Relaxed structures from a DFT study of interstitial H near the interface of SiO2 on the polar faces of 4H-SiC

They can include metastable forms and reference structures, such as a clean host or a free molecule. Learned potentials proposed many of the starting structures, and made any amorphous part.

A periodic cell (C182H17O126Si240, charge -1), relaxed in HSE06:
565
Lattice="10.6704 11.089 0 -11.524 11.089 0 -0.8096 0.6209 25.9901" pbc="T T T"
C 4.072 4.648 0.514
C 3.628 15.708 0.516
C -1.144 3.038 0.649
C 2.745 18.707 0.64
C 0.991 5.31 0.739
C -4.942 6.843 0.714
C 6.171 6.869 0.742
C 3.163 7.624 0.664
C -2.826 9.028 0.71
C -6.581 12.728 0.66
C 4.498 12.705 0.67
C 0.539 16.389 0.747
C 1.886 2.375 0.753
C -1.903 6.055 0.786
C 0.182 8.285 0.822
C 8.284 9.033 0.786
C -5.787 9.81 0.795
C 5.314 9.795 0.835
C -8.766 10.562 0.775
C 2.308 10.562 0.809
C -0.676 11.199 0.79
C 10.446 11.188 0.792
C -3.559 12.132 0.751
C 1.456 13.466 0.789
C -1.509 14.138 0.814
C 6.589 14.936 0.788
C -4.486 14.979 0.801
C -2.342 17.155 0.829
C -0.237 19.374 0.837
C 7.46 11.968 0.883
Si 2.76 5.852 1.207
Si -7.899 13.992 1.233
Si 2.326 16.932 1.181
Si 0.564 3.561 1.324
Si -2.375 4.295 1.346
Si -3.238 7.306 1.339
Si -6.217 8.074 1.341
Si -4.061 10.321 1.286
Si 6.22 13.17 1.341
Si 3.207 13.969 1.254
Si -5.778 16.224 1.314
Si 5.311 16.184 1.302
Si -0.226 6.575 1.446
Si 4.88 8.082 1.371
Si 1.889 8.817 1.374
Si -1.119 9.493 1.39
Si 7.028 10.319 1.405
Si -7.056 11.043 1.373
Si 4.045 11.032 1.388
Si -10.067 11.747 1.396
Si 1.026 11.752 1.416
Si 9.103 12.416 1.383
Si -4.924 13.266 1.369
Si 0.181 14.666 1.408
Si -2.784 15.409 1.413
Si -3.659 18.419 1.392
Si 1.474 19.906 1.357
Si -1.535 20.592 1.418
Si -1.892 12.452 1.518
Si -0.652 17.674 1.458
C 2.753 5.835 3.146
C 2.322 16.925 3.134
C 0.601 3.598 3.223
C -2.364 4.341 3.236
C -3.22 7.307 3.227
C -6.219 8.064 3.224
C -4.062 10.306 3.201
C -7.906 13.983 3.162
C 3.19 13.979 3.18
C -5.795 16.194 3.214
C 5.296 16.188 3.202
C 1.482 19.891 3.245
C -0.226 6.563 3.296
C 4.873 8.056 3.252
C 1.901 8.798 3.256
C -1.1 9.514 3.27
C 7.016 10.248 3.301
C -7.058 11.033 3.251
C 4.033 11.024 3.267
C -10.049 11.753 3.272
C 1.036 11.753 3.288
C 9.178 12.475 3.285
C -4.93 13.235 3.251
C 6.149 13.23 3.258
C 0.191 14.694 3.283
C -2.787 15.438 3.283
C -0.652 17.657 3.31
C -3.648 18.394 3.273
C -1.519 20.606 3.293
C -1.923 12.471 3.35
Si 2.324 4.113 3.805
Si -3.658 5.575 3.839
Si 4.445 6.33 3.844
Si -4.504 8.56 3.833
Si -6.219 14.472 3.848
Si 1.916 15.208 3.831
Si 4.023 17.42 3.825
Si 0.189 1.885 3.895
Si -0.664 4.827 3.872
Si 1.493 7.062 3.859
Si -1.519 7.793 3.888
Si 6.585 8.544 3.894
Si -7.489 9.302 3.87
Si 3.606 9.298 3.885
Si 0.615 10.019 3.894
Si -2.372 10.743 3.907
Si 8.719 10.756 3.901
Si -5.353 11.512 3.868
Si 5.748 11.506 3.887
Si -8.341 12.264 3.858
Si 2.76 12.26 3.871
Si -0.218 12.982 3.937
Si -3.227 13.717 3.902
Si 7.868 13.698 3.865
Si 4.886 14.459 3.851
Si -1.08 15.93 3.906
Si -4.085 16.675 3.873
Si 1.07 18.157 3.858
Si -1.945 18.892 3.911
Si 0.192 21.114 3.891
C 2.333 4.115 5.723
C -3.656 5.586 5.737
C 4.449 6.332 5.744
C -4.507 8.557 5.733
C -6.216 14.463 5.748
C 1.915 15.21 5.742
C 4.025 17.427 5.73
C 0.198 1.892 5.783
C -0.659 4.839 5.758
C 1.489 7.065 5.752
C -1.516 7.799 5.77
C 6.583 8.541 5.782
C -7.489 9.299 5.764
C 3.605 9.296 5.777
C 0.618 10.023 5.785
C -2.375 10.748 5.785
C 8.726 10.754 5.789
C -5.355 11.499 5.758
C 5.737 11.499 5.779
C -8.339 12.256 5.761
C 2.755 12.256 5.772
C -0.229 12.982 5.807
C -3.23 13.715 5.78
C 7.869 13.712 5.761
C 4.881 14.466 5.755
C -1.083 15.934 5.783
C -4.084 16.674 5.763
C 1.066 18.158 5.754
C -1.942 18.891 5.791
C 0.197 21.114 5.785
Si 0.633 3.618 6.369
Si -2.373 4.348 6.36
Si 2.756 5.831 6.38
Si -0.221 6.566 6.363
Si -3.235 7.316 6.355
Si -6.213 8.06 6.368
Si 4.879 8.055 6.39
Si 1.905 8.79 6.393
Si -1.09 9.522 6.399
Si -4.084 10.269 6.394
Si 7.015 10.27 6.401
Si -7.062 11.021 6.389
Si 4.036 11.02 6.4
Si -10.046 11.756 6.397
Si 1.054 11.752 6.407
Si -1.948 12.478 6.388
Si 9.15 12.481 6.379
Si -4.942 13.22 6.378
Si 6.159 13.221 6.375
Si -7.917 13.976 6.381
Si 3.187 13.977 6.391
Si 0.213 14.715 6.386
Si -2.797 15.444 6.38
Si -5.798 16.192 6.367
Si 5.302 16.193 6.357
Si 2.336 16.928 6.384
Si -0.643 17.665 6.378
Si -3.66 18.405 6.382
Si 1.481 19.883 6.392
Si -1.515 20.62 6.404
C -2.368 4.353 8.244
C -0.216 6.575 8.241
C -3.239 7.326 8.233
C -5.8 16.196 8.248
C 5.3 16.198 8.243
C 0.641 3.624 8.251
C 2.755 5.834 8.278
C -6.212 8.06 8.265
C 4.882 8.058 8.28
C -9.19 8.793 8.283
C 1.904 8.791 8.282
C -1.089 9.529 8.281
C -4.086 10.274 8.285
C 7.014 10.276 8.295
C -7.064 11.017 8.286
C 4.033 11.017 8.295
C -10.047 11.757 8.29
C 1.051 11.755 8.295
C -1.95 12.475 8.258
C 9.149 12.478 8.256
C -4.946 13.211 8.259
C 6.155 13.213 8.262
C -7.914 13.971 8.282
C 3.186 13.972 8.289
C 0.218 14.715 8.262
C -2.793 15.442 8.256
C 2.333 16.928 8.282
C -0.637 17.668 8.253
C -3.66 18.415 8.254
C -1.514 20.621 8.29
Si -1.059 3.101 8.843
Si -1.937 6.108 8.817
Si -1.484 14.19 8.847
Si -4.534 14.942 8.834
Si 6.564 14.943 8.833
Si -2.359 17.2 8.831
Si 1.049 5.34 8.904
Si -4.935 6.826 8.886
Si -7.908 7.563 8.916
Si 3.185 7.559 8.916
Si 0.195 8.293 8.895
Si -2.804 9.039 8.896
Si -5.791 9.779 8.919
Si 5.309 9.781 8.925
Si -8.768 10.52 8.913
Si 2.332 10.518 8.915
Si -11.763 11.265 8.906
Si -0.666 11.261 8.902
Si -3.653 12.001 8.91
Si 7.447 12.004 8.916
Si -6.645 12.737 8.935
Si 4.457 12.738 8.939
Si -9.617 13.487 8.918
Si 1.484 13.488 8.921
Si -7.493 15.692 8.914
Si 3.608 15.695 8.916
Si 0.628 16.434 8.912
Si -5.36 17.915 8.893
Si -0.229 19.388 8.904
Si -3.228 20.133 8.91
C -1.046 3.091 10.705
C -1.937 6.117 10.666
C -1.472 14.179 10.705
C -4.542 14.932 10.682
C 6.555 14.934 10.685
C -2.36 17.208 10.676
C 1.05 5.339 10.814
C -4.933 6.826 10.784
C -7.905 7.565 10.823
C 3.191 7.562 10.817
C 0.191 8.29 10.783
C -2.806 9.04 10.789
C -5.791 9.779 10.824
C 5.309 9.782 10.828
C -8.771 10.522 10.802
C 2.328 10.521 10.801
C -11.767 11.273 10.799
C -0.671 11.27 10.79
C -3.65 12.006 10.817
C 7.45 12.01 10.828
C -9.617 13.496 10.825
C 1.48 13.499 10.822
C -7.487 15.694 10.819
C 3.611 15.698 10.823
C 0.627 16.433 10.82
C -5.358 17.915 10.785
C -0.234 19.383 10.794
C -3.231 20.134 10.805
C -6.646 12.735 10.863
C 4.453 12.738 10.868
Si -2.367 4.351 11.087
Si -2.793 15.44 11.086
Si 0.601 3.619 11.449
Si -5.327 5.089 11.389
Si 2.763 5.84 11.447
Si -0.261 6.557 11.389
Si -3.217 7.295 11.382
Si -9.202 8.797 11.417
Si 1.895 8.795 11.407
Si -1.089 9.538 11.381
Si -4.08 10.275 11.432
Si 7.016 10.282 11.447
Si -10.054 11.763 11.403
Si 1.044 11.764 11.39
Si -1.942 12.51 11.439
Si -4.921 13.249 11.443
Si 0.177 14.712 11.446
Si -5.754 16.178 11.381
Si -0.685 17.65 11.398
Si -3.642 18.386 11.388
Si -1.512 20.631 11.396
Si -1.512 1.424 11.451
Si -6.198 8.055 11.465
Si 4.9 8.057 11.457
Si -7.077 10.994 11.476
Si 4.023 10.999 11.478
Si 6.178 13.251 11.451
Si -7.924 13.987 11.493
Si 3.173 13.991 11.493
Si 2.339 16.931 11.456
C -2.359 4.336 12.81
C -2.787 15.426 12.808
C -1.087 9.554 13.247
C 1.044 11.771 13.241
C -5.28 5.077 13.271
C -0.288 6.53 13.289
C -3.198 7.265 13.278
C -9.221 8.794 13.291
C 1.876 8.795 13.277
C -4.079 10.276 13.319
C 7.011 10.285 13.34
C -10.048 11.765 13.259
C -5.707 16.167 13.258
C -0.715 17.621 13.299
C -3.625 18.356 13.282
C -1.511 20.647 13.266
C -1.516 1.451 13.428
C 0.563 3.624 13.4
C 2.784 5.857 13.351
C -6.179 8.049 13.411
C 4.918 8.054 13.391
C -7.078 10.976 13.401
C 4.019 10.984 13.403
C -1.95 12.538 13.406
C -4.904 13.263 13.372
C 6.193 13.266 13.383
C 0.134 14.721 13.392
C 2.359 16.947 13.363
C -7.94 14.007 13.454
C 3.152 14.013 13.451
Si -0.904 4.79 13.836
Si -3.46 5.433 13.787
Si -1.503 7.813 13.838
Si 0.612 10.047 13.848
Si -1.334 15.881 13.835
Si -3.888 16.523 13.783
Si -1.933 18.904 13.848
Si -2.743 2.88 13.869
Si -6.538 6.291 13.935
Si 4.557 6.298 13.909
Si 1.419 7.072 13.882
Si -10.482 10.046 13.88
Si -2.37 10.772 13.915
Si 8.725 10.774 13.931
Si 2.728 12.241 13.942
Si -3.171 13.967 13.861
Si -6.173 14.502 13.949
Si 0.992 18.16 13.895
Si 0.224 1.872 13.984
Si 2.247 4.192 14.026
Si -4.434 8.524 13.954
Si 6.659 8.525 13.956
Si -7.545 9.211 14.033
Si 3.556 9.218 14.011
Si -5.354 11.516 13.958
Si 5.735 11.528 13.992
Si -8.364 12.234 13.955
Si -0.216 12.97 13.95
Si 4.917 14.499 13.958
Si 1.815 15.284 14.038
C -2.376 4.405 15.127
C -2.805 15.49 15.123
H 1.252 7.149 15.329
H 0.831 18.234 15.342
O 4.816 6.168 15.535
O -1.56 7.948 15.469
O -10.429 10.217 15.524
O 0.649 10.229 15.483
O -2.363 10.513 15.547
O -1.997 19.035 15.478
O 0.429 1.66 15.644
O 1.998 4.473 15.641
O -6.286 6.14 15.565
O -4.106 8.562 15.584
O 6.979 8.557 15.586
O 3.347 8.946 15.624
O 8.725 10.511 15.56
O -5.451 11.532 15.575
O 5.604 11.593 15.614
O -8.572 12.116 15.585
O 2.503 12.139 15.57
O -0.036 12.773 15.605
O -5.992 14.721 15.577
O 5.062 14.692 15.592
O -7.78 8.933 15.65
O 1.556 15.572 15.655
Si -2.612 9.006 16.119
Si -3.054 20.092 16.128
H -2.391 4.446 16.212
Si -9.996 11.635 16.212
Si 1.06 11.66 16.15
H -2.822 15.53 16.208
Si -6.319 16.008 16.5
Si 4.747 15.968 16.535
O 2.482 6.746 17.031
H -0.706 1.764 17.055
Si 2.424 5.14 17.06
Si -8.038 8.245 17.112
Si 3.036 8.267 17.075
Si -5.302 11.847 17.137
H -1.14 12.899 17.084
Si 1.96 16.217 17.096
O 2.01 17.834 17.088
Si 5.791 11.838 17.194
O -4.079 12.882 17.317
O 7.003 12.885 17.38
O 3.433 15.647 17.412
O -7.627 15.653 17.375
O -5.245 16.387 17.639
O -4.839 5.178 17.688
O -2.365 8.953 17.689
O 1.116 11.534 17.739
O -6.637 12.56 17.726
O -2.798 20.038 17.694
O -6.585 8.203 17.802
O 6.117 10.385 17.835
O -9.875 11.498 17.812
O -1.081 1.539 17.914
O 4.438 8.283 17.863
O 1.899 9.07 17.891
O -5.039 10.417 17.863
O 4.47 12.455 17.915
O -1.519 12.695 17.947
O -9.039 9.096 18.059
O 1.535 4.632 18.304
O 1.064 15.678 18.329
Si -2.934 13.293 18.381
Si 8.205 13.266 18.393
O -2.324 3.798 18.49
O -2.834 14.916 18.509
Si -5.538 9.083 18.641
O -2.181 6.492 18.688
Si 5.551 9.117 18.673
Si 1.34 10.303 18.776
O -2.585 17.616 18.763
Si -2.734 7.994 18.932
Si -9.63 10.326 18.933
O -4.343 8.077 19.037
O 6.735 8.08 19.048
Si -3.174 19.117 18.96
Si -6.954 13.322 19.123
Si -5.65 16.142 19.231
Si -5.216 4.945 19.289
Si 4.089 13.228 19.3
O -8.504 13.739 19.26
O 2.542 13.698 19.295
O -6.009 14.579 19.386
Si -2.381 5.083 19.473
O -0.063 10.023 19.509
O 5.05 14.491 19.52
Si -2.847 16.195 19.506
Si 1.945 3.782 19.632
Si 1.441 14.804 19.659
H -6.721 17.021 19.687
O -0.365 21.117 19.657
O -3.369 12.602 19.776
O 7.829 12.614 19.82
H 4.416 16.949 19.753
O 2.414 10.639 19.911
O -6.24 9.575 19.996
O 4.894 9.669 20.016
O -3.854 5.171 20.136
O -8.59 10.675 20.145
O -4.327 16.349 20.14
O 0.598 3.09 20.178
O 0.078 14.112 20.193
O -2.087 8.583 20.277
O -6.562 12.267 20.268
O -2.534 19.774 20.274
O 4.334 12.216 20.533
O -1.26 4.924 20.618
Si 3.837 10.68 20.683
Si -7.047 10.788 20.666
O -1.764 15.948 20.669
O 2.521 4.754 20.826
Si -1.038 9.713 20.751
Si -1.438 20.817 20.83
O 1.99 15.754 20.881
Si -0.421 3.708 21.283
O -1.881 10.991 21.266
Si -2.868 12.275 21.269
Si 8.363 12.363 21.318
Si -0.955 14.696 21.305
O 9.314 11.048 21.351
O 1.152 6.806 21.728
O -1.991 13.554 21.749
O -1.405 2.545 21.753
O 0.617 17.783 21.785
O -0.157 9.114 21.969
Si 1.762 5.358 22.136
O -0.671 20.097 22.061
O 3.777 10.154 22.176
O -6.598 10.717 22.22
O -4.185 12.035 22.196
Si 1.221 16.333 22.192
O 7.062 12.259 22.27
O 0.525 4.338 22.45
O -0.022 15.305 22.499
Si 0.282 7.759 22.706
Si -0.241 18.731 22.778
H 3.283 10.523 22.91
Si -5.477 11.545 23.065
O -1.044 6.968 23.203
O -1.564 17.893 23.239
O 2.64 5.589 23.472
O 2.106 16.569 23.523
Si 6.337 12.46 23.716
O 4.725 12.561 23.825
O -6.269 12.696 23.843
O -1.899 4.564 23.934
O 1.194 8.042 24.007
O -2.694 15.553 24.139
O 0.719 19.027 24.052
O 3.705 14.774 24.244
O -6.024 5.986 24.323
O -7.161 8.175 24.286
O -4.421 8.243 24.314
O 3.935 8.197 24.334
O 6.599 8.463 24.329
O -4.939 10.648 24.282
O -11.042 11.291 24.337
O 6.912 13.874 24.305
O -7.381 14.828 24.252
O -1.388 1.948 24.355
Si -1.36 5.998 24.446
O -8.684 10.121 24.361
O 2.433 10.177 24.437
O -2.394 10.39 24.357
O 6.5 11.03 24.435
O 0.001 11.232 24.377
O -8.853 12.682 24.38
O 2.172 12.695 24.397
O -1.752 13.126 24.351
O -6.382 17.138 24.351
O -2.657 21.344 24.431
Si -1.961 16.983 24.507
Si 3.258 16.246 24.625
Si -7.788 16.318 24.617
Si -2.273 3.242 24.804
Si -5.781 7.503 24.841
Si -8.652 8.565 24.783
Si 2.461 8.598 24.823
Si -3.79 9.678 24.847
Si -7.416 13.325 24.767
Si 3.645 13.281 24.783
Si 5.339 7.582 24.872
Si 7.375 9.789 24.932
Si -9.557 11.337 24.926
Si -1.467 11.631 24.92
Si 9.69 11.589 24.944
Si 1.486 11.356 24.975
Si -2.718 14.214 25.081
O 0.026 5.827 25.294
O -2.506 6.729 25.342
O -0.555 16.783 25.327
O -4.063 13.226 25.366
O -3.031 17.851 25.375
H 1.015 2.972 25.647
H -0.638 8.868 25.717
H -6.626 10.444 25.693
H 4.543 10.462 25.731
H 0.563 14.092 25.686
H 5.806 15.525 25.684
H -5.261 15.593 25.697
H -1.085 19.957 25.733
